Relaxed point defects in BPS3 (R-3)

Each is one defect in a periodic cell, named by the atoms that it adds and removes. Nearby atoms may have rearranged, and its site needn't be the most stable one. Unless it was free, the lattice is the bulk crystal's, which may come from another functional.

One S vacancy (B10P10S29, charge +2), loosely relaxed in r2SCAN+rVV10:
49
Lattice="-5.6623 -3.2691 6.8989 -8.4935 4.9037 0 -5.6623 -6.5383 -6.8989" pbc="T T T"
P -11.148 -3.919 -6.269
B -8.37 -4.976 -5.774
S -9.437 -3.452 -5.267
S -6.608 -4.85 -5.077
S -7.42 -6.52 -1.778
S -10.494 -4.98 -1.758
S -13.229 -3.132 -1.806
S -7.551 -3.141 -1.778
S -10.261 -1.693 -1.801
S -13.267 -0.057 -1.762
S -7.643 -0.076 -1.787
S -10.448 -8.033 -1.746
S -13.157 -6.587 -1.68
S -4.594 -1.662 -1.745
S -10.436 1.721 -1.721
S -16.154 -4.919 -1.609
B -14.124 -1.617 -1.05
B -11.343 -6.51 -1.006
P -11.334 -3.253 -0.964
P -17.041 -3.159 -0.979
B -2.833 -1.653 -0.989
B -8.495 -1.642 -1.047
P -8.527 1.595 -0.951
P -5.652 -3.264 -0.949
P -11.359 -6.484 0.948
B -16.867 -2.729 0.88
P -8.497 -1.658 0.9
P -14.106 -1.593 0.901
B -11.33 -3.261 0.983
B -5.649 -3.264 0.996
P -2.794 -1.665 0.959
B -8.508 1.573 0.997
S -12.235 -4.795 1.728
S -6.513 -4.825 1.708
S -15.27 -3.168 1.682
S -9.558 -3.25 1.721
S -6.591 -1.761 1.722
S -12.233 -1.743 1.734
S -9.393 0.036 1.711
S -9.355 3.126 1.729
S -3.596 0.036 1.837
S -6.738 1.559 1.791
S -12.373 1.667 1.753
S -9.458 -6.677 1.897
S -7.637 -3.373 5.131
S -13.21 -0.026 5.068
S -10.483 -1.568 5.62
B -11.584 0.234 5.891
P -8.353 -1.713 6.071

One S vacancy (B10P10S29, charge -2), loosely relaxed in r2SCAN+rVV10:
49
Lattice="-5.6623 -3.2691 6.8989 -8.4935 4.9037 0 -5.6623 -6.5383 -6.8989" pbc="T T T"
B -8.534 -4.88 -5.851
P -11.476 -3.16 -5.782
S -6.752 -4.843 -5.14
S -9.498 -3.437 -5.074
S -7.348 -6.627 -1.945
S -7.528 -3.154 -1.769
S -13.187 -3.115 -1.812
S -10.232 -1.709 -1.788
S -7.641 -0.077 -1.783
S -10.383 1.786 -1.779
S -10.387 -8.022 -1.747
S -13.108 -6.573 -1.711
S -10.439 -5.009 -1.737
S -4.588 -1.648 -1.706
S -13.238 -0.056 -1.741
S -16.15 -4.952 -1.611
B -14.166 -1.618 -1.06
B -11.323 -6.548 -0.997
P -11.304 -3.291 -0.971
B -8.464 -1.644 -1.044
B -2.802 -1.626 -1
P -5.625 -3.277 -0.943
P -8.484 1.625 -0.936
P -17.007 -3.234 -0.821
P -14.151 -1.672 0.896
P -8.493 -1.661 0.9
P -2.776 -1.643 0.945
P -11.353 -6.521 0.955
B -11.324 -3.274 0.972
B -5.638 -3.291 0.994
B -17.004 -3.057 0.981
B -8.462 1.549 1.008
S -6.689 1.469 1.598
S -6.47 -4.856 1.714
S -12.257 -4.791 1.675
S -15.375 -3.29 1.689
S -9.531 -3.274 1.673
S -6.593 -1.8 1.738
S -12.205 -1.739 1.66
S -9.402 0.017 1.682
S -3.681 0.043 1.721
S -12.359 1.674 1.742
S -9.349 3.104 1.74
S -9.514 -6.616 1.82
S -7.634 -3.313 5.198
S -10.41 -1.453 5.214
S -13.08 -0.045 5.214
P -8.518 -1.609 6.013
B -11.324 0.036 6.067

One S vacancy (B10P10S29, charge +1, atomic moments summing to 0.5 μB), loosely relaxed in r2SCAN+rVV10:
49
Lattice="-5.6623 -3.2691 6.8989 -8.4935 4.9037 0 -5.6623 -6.5383 -6.8989" pbc="T T T"
P -11.153 -3.857 -6.265
B -8.366 -4.975 -5.781
S -9.43 -3.439 -5.276
S -6.62 -4.849 -5.074
S -7.393 -6.578 -1.885
S -13.219 -3.131 -1.786
S -7.556 -3.141 -1.763
S -10.258 -1.694 -1.792
S -7.64 -0.068 -1.779
S -10.417 -8.023 -1.737
S -13.133 -6.584 -1.673
S -10.477 -4.985 -1.739
S -16.166 -4.907 -1.658
S -4.604 -1.664 -1.74
S -13.267 -0.065 -1.747
S -10.435 1.732 -1.727
B -14.16 -1.617 -1.05
B -11.32 -6.523 -0.982
P -11.325 -3.263 -0.951
B -8.494 -1.636 -1.04
B -2.841 -1.645 -0.992
P -8.524 1.609 -0.959
P -5.652 -3.278 -0.946
P -17.013 -3.148 -0.914
B -16.922 -2.947 0.941
P -8.503 -1.652 0.906
P -14.155 -1.631 0.904
P -11.308 -6.491 0.973
B -11.336 -3.263 0.995
B -5.665 -3.274 0.997
P -2.802 -1.661 0.954
B -8.512 1.6 0.987
S -12.229 -4.8 1.736
S -6.521 -4.832 1.715
S -15.274 -3.221 1.698
S -9.56 -3.227 1.735
S -6.595 -1.756 1.725
S -12.243 -1.736 1.702
S -9.384 0.059 1.705
S -12.382 1.672 1.747
S -9.357 3.152 1.72
S -3.617 0.04 1.815
S -6.742 1.596 1.777
S -9.445 -6.617 1.85
S -7.643 -3.365 5.136
S -13.204 -0.018 5.064
S -10.472 -1.562 5.606
B -11.565 0.251 5.866
P -8.361 -1.691 6.067

One B vacancy (B9P10S30, charge -3), loosely relaxed in r2SCAN+rVV10:
49
Lattice="-5.6623 -3.2691 6.8989 -8.4935 4.9037 0 -5.6623 -6.5383 -6.8989" pbc="T T T"
P -11.347 -3.248 -5.969
B -8.497 -4.893 -5.868
S -9.439 -3.379 -5.156
S -12.201 -1.563 -5.168
S -6.749 -4.841 -5.097
S -7.509 -6.672 -1.778
S -7.525 -3.102 -1.757
S -10.262 -1.741 -1.756
S -13.122 -6.528 -1.673
S -16.178 -4.984 -1.731
S -13.13 -3.263 -1.745
S -7.675 -0.055 -1.738
S -13.244 0.058 -1.724
S -10.442 1.78 -1.722
S -10.523 -8.172 -1.617
S -10.3 -5.075 -1.611
S -4.632 -1.511 -1.636
B -11.306 -6.563 -0.981
P -11.353 -3.368 -0.963
P -5.585 -3.27 -0.956
P -17.011 -3.209 -0.962
B -8.508 -1.647 -1.032
B -2.856 -1.582 -0.993
P -8.529 1.645 -0.942
P -14.146 -1.632 0.606
P -8.498 -1.648 0.91
P -11.326 -6.535 0.968
B -16.957 -3.282 0.984
B -11.317 -3.256 0.979
B -5.687 -3.272 0.985
P -2.83 -1.618 0.952
B -8.511 1.638 1
S -6.448 -4.825 1.729
S -15.234 -3.171 1.735
S -9.528 -3.23 1.722
S -12.268 -1.805 1.719
S -6.602 -1.731 1.725
S -9.374 0.076 1.7
S -12.395 1.719 1.75
S -6.726 1.669 1.707
S -9.423 -6.692 1.757
S -12.164 -4.821 1.756
S -3.687 0.091 1.753
S -9.41 3.153 1.763
S -13.102 -0.059 5.15
S -7.611 -3.316 5.193
S -10.389 -1.505 5.172
B -11.329 0.012 5.889
P -8.477 -1.608 5.987

One B vacancy (B9P10S30, charge -2, atomic moments summing to 0.7 μB), loosely relaxed in r2SCAN+rVV10:
49
Lattice="-5.6623 -3.2691 6.8989 -8.4935 4.9037 0 -5.6623 -6.5383 -6.8989" pbc="T T T"
P -11.339 -3.258 -5.95
B -8.494 -4.898 -5.863
S -6.735 -4.845 -5.11
S -9.429 -3.387 -5.141
S -12.169 -1.568 -5.122
S -7.521 -3.111 -1.758
S -10.499 -8.136 -1.669
S -13.113 -6.546 -1.687
S -10.356 -5.057 -1.671
S -16.172 -4.966 -1.723
S -10.257 -1.735 -1.749
S -4.61 -1.55 -1.702
S -7.66 -0.059 -1.727
S -10.422 1.778 -1.737
S -7.47 -6.618 -1.593
S -13.189 -3.204 -1.591
S -13.26 -0.01 -1.606
B -11.311 -6.558 -0.982
P -5.586 -3.25 -0.959
B -8.496 -1.65 -1.024
B -2.849 -1.6 -0.998
P -11.333 -3.355 -0.949
P -17.035 -3.225 -0.931
P -8.517 1.646 -0.937
P -14.155 -1.647 0.443
P -8.494 -1.639 0.924
P -2.843 -1.632 0.949
P -11.321 -6.527 0.97
B -16.97 -3.289 1.003
B -11.316 -3.254 0.985
B -5.684 -3.266 0.972
B -8.505 1.635 1.008
S -6.481 -4.866 1.564
S -15.19 -3.172 1.609
S -12.305 -1.767 1.585
S -6.602 -1.754 1.749
S -9.37 0.078 1.716
S -6.729 1.671 1.737
S -9.422 -6.685 1.769
S -12.174 -4.816 1.753
S -9.551 -3.2 1.755
S -3.688 0.082 1.756
S -12.4 1.699 1.754
S -9.422 3.149 1.754
S -7.614 -3.324 5.202
S -10.393 -1.499 5.193
S -13.098 -0.051 5.152
B -11.332 0.024 5.902
P -8.479 -1.616 5.992

One P vacancy (B10P9S30, charge -3), loosely relaxed in r2SCAN+rVV10:
49
Lattice="-5.6623 -3.2691 6.8989 -8.4935 4.9037 0 -5.6623 -6.5383 -6.8989" pbc="T T T"
P -11.359 -3.291 -5.983
B -8.535 -4.934 -5.865
S -12.37 -1.696 -5.233
S -6.774 -4.891 -5.142
S -9.456 -3.428 -5.122
S -13.421 -0.022 -1.977
S -7.594 -3.064 -1.9
S -4.557 -1.541 -1.907
S -10.385 1.839 -1.873
S -7.68 -0.079 -1.81
S -10.423 -7.932 -1.694
S -16.211 -4.922 -1.745
S -13.137 -6.502 -1.623
S -7.511 -6.545 -1.647
S -10.649 -4.823 -1.615
S -10.349 -1.621 -1.621
P -5.633 -3.172 -1.206
S -13.391 -2.89 -1.114
B -2.811 -1.567 -1.1
B -8.522 -1.621 -1.037
P -8.507 1.616 -0.995
B -11.351 -6.454 -0.895
P -17.012 -3.223 -0.793
B -14.311 -1.175 -0.715
P -11.401 -3.115 -0.589
B -5.603 -3.434 0.693
P -2.845 -1.687 0.839
P -8.395 -1.743 0.898
S -14.721 -0.287 0.924
B -8.497 1.541 0.948
P -11.351 -6.498 1.051
B -16.952 -3.396 1.171
B -11.177 -3.169 1.35
S -12.313 1.511 1.454
S -6.449 -1.942 1.6
S -6.715 1.574 1.638
S -9.262 -3.414 1.668
S -9.284 -0.031 1.719
S -3.705 -0.005 1.71
S -9.442 3.053 1.682
S -9.449 -6.754 1.837
S -15.316 -3.3 1.829
S -12.167 -4.786 1.861
S -12.03 -1.835 2.148
S -10.377 -1.466 5.103
S -7.582 -3.259 5.175
S -13.115 -0.028 5.16
B -11.328 0.02 5.872
P -8.515 -1.596 5.999

One P vacancy (B10P9S30, charge -2, atomic moments summing to 0.6 μB), loosely relaxed in r2SCAN+rVV10:
49
Lattice="-5.6623 -3.2691 6.8989 -8.4935 4.9037 0 -5.6623 -6.5383 -6.8989" pbc="T T T"
P -11.351 -3.281 -5.973
B -8.531 -4.932 -5.877
S -6.763 -4.894 -5.153
S -12.31 -1.65 -5.21
S -9.453 -3.43 -5.126
S -13.415 -0.001 -2.008
S -7.608 -3.071 -1.882
S -4.572 -1.533 -1.889
S -10.392 1.836 -1.862
S -7.683 -0.079 -1.778
S -10.398 -7.953 -1.665
S -7.508 -6.52 -1.673
S -16.189 -4.917 -1.733
S -13.117 -6.508 -1.646
S -10.622 -4.836 -1.616
S -10.361 -1.623 -1.611
P -5.641 -3.17 -1.203
S -13.403 -2.904 -1.202
B -2.816 -1.566 -1.097
B -8.534 -1.625 -1.023
P -8.517 1.627 -0.982
B -11.341 -6.467 -0.902
P -16.978 -3.209 -0.803
B -14.285 -1.183 -0.775
P -11.418 -3.145 -0.648
B -5.613 -3.447 0.694
P -2.843 -1.672 0.844
P -8.418 -1.73 0.914
S -14.636 -0.348 0.918
P -11.327 -6.52 1.039
B -8.507 1.57 0.962
B -16.909 -3.355 1.16
B -11.241 -3.232 1.291
S -12.322 1.532 1.462
S -6.484 -1.991 1.636
S -9.359 -3.354 1.734
S -9.283 -0.015 1.735
S -3.714 0.008 1.698
S -6.725 1.6 1.66
S -9.44 3.084 1.693
S -9.423 -6.725 1.835
S -12.18 -4.838 1.864
S -15.277 -3.344 1.917
S -12.107 -1.858 2.099
S -10.388 -1.46 5.118
S -7.591 -3.262 5.16
S -13.11 -0.028 5.162
B -11.327 0.032 5.883
P -8.507 -1.595 5.983

One interstitial S atom (B10P10S31, charge -2), loosely relaxed in r2SCAN+rVV10:
51
Lattice="-5.6623 -3.2691 6.8989 -8.4935 4.9037 0 -5.6623 -6.5383 -6.8989" pbc="T T T"
P -11.493 -3.108 -6.104
B -8.731 -4.9 -6.012
S -7.037 -4.889 -5.295
S -9.59 -3.365 -5.32
S -12.467 -0.769 -4.862
S -4.802 -3.994 -3.915
S -7.285 -6.718 -1.909
S -16.18 -5.029 -1.863
S -10.569 -5.055 -1.78
S -10.46 1.735 -1.769
S -10.375 -8.087 -1.686
S -13.117 -6.635 -1.714
S -10.222 -1.775 -1.712
S -7.666 -0.127 -1.709
S -7.55 -3.256 -1.608
S -13.204 -3.169 -1.631
S -4.675 -1.68 -1.602
S -13.119 -0.123 -1.29
B -2.857 -1.649 -0.993
P -8.544 1.614 -0.966
B -11.357 -6.619 -0.921
P -11.288 -3.351 -0.873
P -16.923 -3.303 -0.928
B -14.162 -1.677 -0.902
B -8.474 -1.695 -0.94
P -5.657 -3.298 -0.753
S -8.989 -6.094 0.77
P -2.834 -1.578 0.947
B -16.927 -2.95 1.014
P -8.5 -1.626 1.004
B -8.511 1.649 0.977
P -11.219 -6.58 1.069
B -11.292 -3.318 1.073
P -14.152 -1.668 1.05
B -5.646 -3.238 1.17
S -3.878 0.059 1.638
S -6.753 1.699 1.623
S -12.189 -4.834 1.743
S -12.202 -1.767 1.75
S -9.392 0.101 1.709
S -9.383 3.21 1.689
S -12.347 1.738 1.825
S -6.4 -4.817 1.93
S -15.228 -3.174 1.892
S -9.538 -3.193 1.856
S -6.62 -1.738 1.875
S -10.447 -1.517 4.921
S -13.159 -0.119 5.043
S -7.692 -3.372 5.142
B -11.362 -0.056 5.779
P -8.622 -1.663 5.881

One interstitial S atom (B10P10S31, charge -1, atomic moments summing to 0.6 μB), loosely relaxed in r2SCAN+rVV10:
51
Lattice="-5.6623 -3.2691 6.8989 -8.4935 4.9037 0 -5.6623 -6.5383 -6.8989" pbc="T T T"
P -11.411 -3.139 -6.07
B -8.699 -4.907 -5.921
S -12.245 -1.359 -5.304
S -6.998 -4.887 -5.172
S -9.54 -3.342 -5.221
S -4.64 -3.8 -4.033
S -16.168 -5.044 -1.956
S -7.323 -6.636 -1.932
S -10.38 -8.076 -1.705
S -13.107 -6.616 -1.656
S -10.53 -5.053 -1.7
S -13.222 -3.137 -1.678
S -10.254 -1.742 -1.724
S -7.678 -0.088 -1.688
S -10.469 1.772 -1.718
S -7.574 -3.196 -1.632
S -4.688 -1.622 -1.559
S -13.202 -0.077 -1.406
P -16.885 -3.305 -1.077
B -11.334 -6.618 -0.877
P -11.314 -3.321 -0.884
B -8.508 -1.659 -0.943
B -14.18 -1.646 -0.938
B -2.879 -1.613 -0.949
P -8.553 1.637 -0.933
P -5.686 -3.26 -0.773
S -8.919 -6.303 0.896
B -16.82 -3.191 0.851
P -14.164 -1.65 1.018
P -8.527 -1.628 1.003
P -2.872 -1.585 0.987
B -8.546 1.679 1.006
P -11.317 -6.6 1.125
B -11.336 -3.294 1.051
B -5.672 -3.241 1.156
S -12.28 -4.804 1.674
S -12.222 -1.735 1.735
S -3.874 0.066 1.712
S -6.769 1.8 1.694
S -15.16 -3.263 1.793
S -9.575 -3.214 1.829
S -9.377 0.111 1.757
S -12.381 1.722 1.825
S -9.433 3.206 1.751
S -6.425 -4.817 1.923
S -6.645 -1.74 1.867
S -10.469 -1.522 5.07
S -13.175 -0.066 5.101
S -7.691 -3.341 5.198
B -11.374 0.01 5.783
P -8.596 -1.639 5.957

One interstitial S atom (B10P10S31, charge -3, atomic moments summing to 0.6 μB), loosely relaxed in r2SCAN+rVV10:
51
Lattice="-5.6623 -3.2691 6.8989 -8.4935 4.9037 0 -5.6623 -6.5383 -6.8989" pbc="T T T"
P -11.5 -3.122 -6.071
B -8.688 -4.89 -5.965
S -9.585 -3.362 -5.283
S -7.015 -4.861 -5.234
S -12.438 -0.604 -4.732
S -4.594 -3.764 -3.831
S -15.764 -1.861 -1.954
S -10.611 -5.032 -1.909
S -13.141 -6.662 -1.811
S -16.203 -5.034 -1.847
S -10.473 1.724 -1.771
S -10.388 -8.076 -1.705
S -10.229 -1.766 -1.712
S -7.673 -0.138 -1.703
S -7.569 -3.266 -1.608
S -13.215 -3.178 -1.617
S -4.704 -1.674 -1.548
S -13.155 -0.156 -1.277
B -11.393 -6.563 -1.013
B -2.87 -1.666 -0.987
P -8.557 1.598 -0.955
P -11.284 -3.366 -0.901
P -16.957 -3.283 -0.906
B -14.195 -1.695 -0.891
B -8.485 -1.705 -0.935
P -5.675 -3.327 -0.748
S -8.928 -6.07 0.611
P -11.171 -6.586 0.965
B -11.3 -3.346 1.047
B -16.912 -2.913 1.032
P -8.513 -1.646 1.01
P -2.831 -1.591 0.95
B -8.524 1.629 0.986
P -14.156 -1.681 1.054
B -5.658 -3.263 1.174
S -3.875 0.048 1.617
S -6.757 1.651 1.604
S -12.19 -4.853 1.689
S -12.187 -1.776 1.709
S -9.404 0.081 1.715
S -9.377 3.2 1.696
S -12.352 1.722 1.821
S -15.236 -3.163 1.924
S -9.548 -3.215 1.852
S -6.625 -1.759 1.874
S -6.375 -4.836 1.969
S -10.458 -1.542 4.99
S -13.16 -0.138 5.065
S -7.712 -3.381 5.153
B -11.364 -0.057 5.811
P -8.605 -1.652 5.906

One interstitial B atom (B11P10S30, charge +3), loosely relaxed in r2SCAN+rVV10:
51
Lattice="-5.6623 -3.2691 6.8989 -8.4935 4.9037 0 -5.6623 -6.5383 -6.8989" pbc="T T T"
B -8.486 -4.778 -5.944
P -11.378 -3.234 -5.906
S -9.441 -3.362 -5.152
S -6.777 -4.869 -5.117
S -12.247 -1.538 -5.143
S -13.043 -6.554 -1.868
S -10.361 -8.027 -1.802
S -7.427 -6.626 -1.768
S -13.223 -3.115 -1.761
S -10.378 1.728 -1.849
S -16.115 -5.054 -1.709
S -10.434 -4.952 -1.716
S -7.616 -3.135 -1.746
S -10.292 -1.653 -1.722
S -7.631 -0.086 -1.675
S -13.305 -0.011 -1.699
S -4.577 -1.493 -1.621
B -2.689 -1.656 -1.055
B -11.276 -6.525 -1.029
B -14.166 -1.643 -0.999
B -8.546 -1.63 -0.962
P -16.979 -3.295 -0.93
P -11.333 -3.256 -0.907
P -8.518 1.643 -0.907
P -5.819 -3.356 -0.841
B -4.797 0.031 -0.524
P -11.351 -6.539 0.928
P -2.81 -1.8 0.882
B -17.006 -3.274 1.021
B -11.356 -3.27 1.038
P -14.181 -1.651 0.951
P -8.553 -1.641 0.985
B -5.744 -3.283 1.093
B -8.547 1.641 1.053
S -3.968 0.097 1.205
S -9.457 -6.668 1.747
S -12.225 -4.841 1.729
S -12.424 1.637 1.749
S -6.593 -4.855 1.761
S -15.238 -3.238 1.76
S -9.585 -3.225 1.802
S -12.286 -1.766 1.784
S -6.625 -1.745 1.796
S -9.41 0.084 1.762
S -6.778 1.696 1.789
S -9.489 3.177 1.81
S -13.084 -0.091 5.126
S -7.441 -3.358 5.211
S -10.384 -1.674 5.295
P -8.266 -1.597 5.927
B -11.406 0.022 5.964

One interstitial B atom (B11P10S30, charge +2, atomic moments summing to 0.5 μB), loosely relaxed in r2SCAN+rVV10:
51
Lattice="-5.6623 -3.2691 6.8989 -8.4935 4.9037 0 -5.6623 -6.5383 -6.8989" pbc="T T T"
B -8.476 -4.806 -5.951
P -11.377 -3.251 -5.907
S -9.434 -3.369 -5.172
S -6.763 -4.875 -5.127
S -12.234 -1.544 -5.143
S -13.034 -6.548 -1.857
S -10.36 -8.033 -1.786
S -7.438 -6.624 -1.761
S -7.621 -3.128 -1.751
S -10.386 1.73 -1.831
S -16.118 -5.067 -1.702
S -10.438 -4.951 -1.709
S -13.242 -3.111 -1.746
S -10.316 -1.666 -1.713
S -7.698 -0.096 -1.738
S -13.317 0.001 -1.708
S -4.554 -1.456 -1.591
B -2.691 -1.65 -1.056
B -11.285 -6.525 -1.027
B -14.171 -1.618 -0.997
B -8.561 -1.634 -0.975
P -16.976 -3.307 -0.927
P -11.349 -3.267 -0.904
P -5.797 -3.298 -0.863
P -8.522 1.616 -0.915
B -4.805 0.042 -0.504
P -11.345 -6.546 0.929
P -2.793 -1.759 0.878
B -17.004 -3.276 1.021
B -11.357 -3.278 1.038
P -14.179 -1.638 0.951
P -8.552 -1.641 0.971
B -8.539 1.631 1.044
B -5.738 -3.271 1.073
S -3.948 0.103 1.221
S -12.214 -4.85 1.743
S -12.415 1.659 1.73
S -9.448 -6.667 1.75
S -6.569 -4.843 1.771
S -15.235 -3.23 1.752
S -9.587 -3.23 1.795
S -12.282 -1.769 1.779
S -6.648 -1.761 1.813
S -9.407 0.079 1.761
S -6.785 1.703 1.816
S -9.469 3.165 1.81
S -13.085 -0.107 5.142
S -7.452 -3.351 5.195
S -10.368 -1.68 5.317
P -8.29 -1.599 5.913
B -11.389 -0.017 5.963

One interstitial P atom (B10P11S30, charge +3), loosely relaxed in r2SCAN+rVV10:
51
Lattice="-5.6623 -3.2691 6.8989 -8.4935 4.9037 0 -5.6623 -6.5383 -6.8989" pbc="T T T"
P -11.269 -3.336 -5.971
B -8.534 -4.874 -5.884
S -6.695 -4.844 -5.209
S -12.176 -1.535 -5.225
S -9.404 -3.352 -5.093
S -7.417 -6.564 -1.783
S -10.441 -4.951 -1.76
S -13.213 -3.127 -1.753
S -10.256 -1.663 -1.756
S -4.615 -1.662 -1.781
S -7.616 -0.068 -1.772
S -10.415 1.763 -1.753
S -10.396 -8.044 -1.661
S -13.086 -6.533 -1.743
S -16.081 -4.971 -1.742
S -7.559 -3.144 -1.738
S -13.284 -0.058 -1.748
B -11.32 -6.453 -0.996
B -2.876 -1.654 -1.014
B -14.128 -1.611 -1.012
B -8.486 -1.63 -1.016
P -5.654 -3.263 -0.931
P -16.867 -3.244 -0.919
P -11.312 -3.241 -0.93
P -8.532 1.555 -0.932
P -11.306 -9.786 0.01
P -11.257 -6.418 0.939
P -14.142 -1.601 0.938
P -8.481 -1.62 0.936
P -2.923 -1.622 0.923
B -5.664 -3.251 1.019
B -16.913 -3.205 1.017
B -11.306 -3.235 1.021
B -8.474 1.588 1.003
S -12.235 -1.724 1.744
S -3.705 0.108 1.744
S -6.706 1.666 1.747
S -9.391 3.182 1.672
S -9.373 -6.624 1.761
S -12.177 -4.797 1.78
S -6.507 -4.805 1.757
S -15.178 -3.202 1.793
S -9.535 -3.201 1.76
S -6.581 -1.736 1.76
S -9.353 0.087 1.77
S -12.374 1.7 1.789
S -10.388 -1.509 5.096
S -7.619 -3.329 5.218
S -13.099 -0.011 5.22
B -11.258 0.01 5.884
P -8.521 -1.536 5.969

One interstitial P atom (B10P11S30, charge +2, atomic moments summing to 0.6 μB), loosely relaxed in r2SCAN+rVV10:
51
Lattice="-5.6623 -3.2691 6.8989 -8.4935 4.9037 0 -5.6623 -6.5383 -6.8989" pbc="T T T"
P -14.14 -1.624 -6.881
P -11.334 -3.301 -6.024
B -8.494 -4.84 -5.819
S -9.461 -3.313 -5.166
S -12.21 -1.518 -5.211
S -6.8 -4.661 -4.915
S -7.417 -6.587 -1.773
S -10.254 -1.695 -1.775
S -4.596 -1.679 -1.796
S -7.614 -0.125 -1.794
S -10.402 1.755 -1.767
S -13.068 -6.554 -1.717
S -16.094 -4.982 -1.746
S -10.437 -4.981 -1.671
S -13.217 -3.152 -1.73
S -7.551 -3.172 -1.721
S -13.269 -0.079 -1.73
S -10.404 -8.054 -1.642
B -8.488 -1.653 -1.026
B -2.849 -1.655 -1.025
B -14.134 -1.627 -1.003
P -8.468 1.576 -1.026
B -11.334 -6.489 -0.921
P -16.892 -3.263 -0.912
P -5.639 -3.271 -0.937
P -11.311 -3.247 -0.911
P -14.154 -1.593 0.943
P -8.48 -1.616 0.917
P -2.903 -1.597 0.916
B -8.456 1.623 0.924
P -11.323 -6.438 1.029
B -16.944 -3.206 1.029
B -11.303 -3.21 1.032
B -5.656 -3.236 1.009
S -9.386 3.191 1.644
S -6.522 -4.783 1.736
S -12.241 -1.691 1.726
S -6.574 -1.711 1.735
S -9.356 0.118 1.676
S -6.722 1.688 1.721
S -9.392 -6.618 1.774
S -12.177 -4.738 1.798
S -15.198 -3.184 1.802
S -9.537 -3.168 1.781
S -3.697 0.119 1.754
S -12.373 1.725 1.78
S -12.994 -0.2 4.921
S -7.581 -3.346 5.218
S -10.332 -1.55 5.172
B -11.298 -0.022 5.823
P -8.457 -1.565 6.028

S in place of one B atom (B9P10S31, charge +3), loosely relaxed in r2SCAN+rVV10:
50
Lattice="-5.6623 -3.2691 6.8989 -8.4935 4.9037 0 -5.6623 -6.5383 -6.8989" pbc="T T T"
P -11.325 -3.3 -5.961
B -8.5 -4.9 -5.879
S -12.198 -1.568 -5.164
S -6.72 -4.859 -5.142
S -9.425 -3.389 -5.139
S -7.617 -6.632 -1.917
S -13.109 -3.28 -1.903
S -13.21 0.108 -1.855
S -10.423 -8.047 -1.793
S -10.477 -5.01 -1.786
S -4.573 -1.663 -1.791
S -7.63 -0.071 -1.754
S -10.388 1.778 -1.751
S -13.106 -6.588 -1.749
S -16.123 -5.005 -1.726
S -7.56 -3.14 -1.735
S -10.247 -1.68 -1.746
S -14.161 -1.637 -1.143
B -11.351 -6.551 -0.999
B -8.472 -1.606 -0.998
B -2.804 -1.61 -1.001
P -17.067 -3.378 -0.926
P -11.198 -3.293 -0.917
P -5.682 -3.139 -0.907
P -8.478 1.634 -0.93
P -11.337 -6.546 0.946
P -2.825 -1.619 0.945
B -17.039 -3.273 1.023
B -11.296 -3.322 1.033
B -5.621 -3.213 1.042
P -8.484 -1.599 0.951
B -8.498 1.636 1.018
P -14.16 -1.632 1.325
S -9.413 -6.653 1.747
S -6.618 -4.801 1.672
S -15.184 -3.319 1.689
S -12.183 -1.691 1.688
S -3.7 0.081 1.743
S -9.414 3.156 1.748
S -12.187 -4.829 1.761
S -9.541 -3.209 1.769
S -6.58 -1.747 1.791
S -9.359 0.084 1.757
S -12.369 1.68 1.774
S -6.732 1.674 1.767
S -10.4 -1.536 5.145
S -13.094 -0.055 5.137
S -7.611 -3.333 5.166
B -11.332 -0.042 5.89
P -8.503 -1.645 5.973

S in place of one B atom (B9P10S31, charge +1), loosely relaxed in r2SCAN+rVV10:
50
Lattice="-5.6623 -3.2691 6.8989 -8.4935 4.9037 0 -5.6623 -6.5383 -6.8989" pbc="T T T"
P -11.327 -3.276 -5.991
B -8.499 -4.881 -5.881
S -12.236 -1.554 -5.235
S -6.739 -4.818 -5.127
S -9.442 -3.378 -5.142
S -12.838 -3.291 -2.47
S -10.403 -8.093 -1.755
S -13.08 -6.587 -1.769
S -7.478 -6.635 -1.821
S -10.157 -1.724 -1.843
S -7.576 -0.075 -1.763
S -10.285 -5.083 -1.665
S -16.067 -4.979 -1.696
S -7.527 -3.186 -1.687
S -4.597 -1.783 -1.698
S -10.389 1.743 -1.74
S -13.206 -0.096 -1.625
P -11.295 -3.329 -1.16
B -11.311 -6.557 -1.026
B -2.815 -1.658 -0.971
B -8.449 -1.618 -1.027
P -8.461 1.619 -0.961
P -17.029 -3.339 -0.911
S -14.113 -1.849 -0.881
P -5.686 -3.281 -0.78
B -11.458 -3.23 0.843
P -11.36 -6.519 0.913
P -8.544 -1.598 0.904
B -17.035 -3.233 1.037
P -2.817 -1.619 0.968
B -8.487 1.627 0.979
B -5.69 -3.203 1.18
P -14.319 -1.441 1.302
S -12.262 -4.787 1.624
S -9.67 -3.192 1.622
S -6.692 1.625 1.645
S -12.291 -1.702 1.71
S -9.405 0.106 1.693
S -3.683 0.093 1.749
S -9.39 3.151 1.727
S -9.459 -6.629 1.76
S -15.284 -3.18 1.838
S -6.648 -1.66 1.775
S -12.389 1.739 1.848
S -6.583 -4.631 2.107
S -10.367 -1.522 5.127
S -13.066 -0.058 5.131
S -7.648 -3.362 5.186
B -11.293 -0.02 5.871
P -8.478 -1.627 5.972
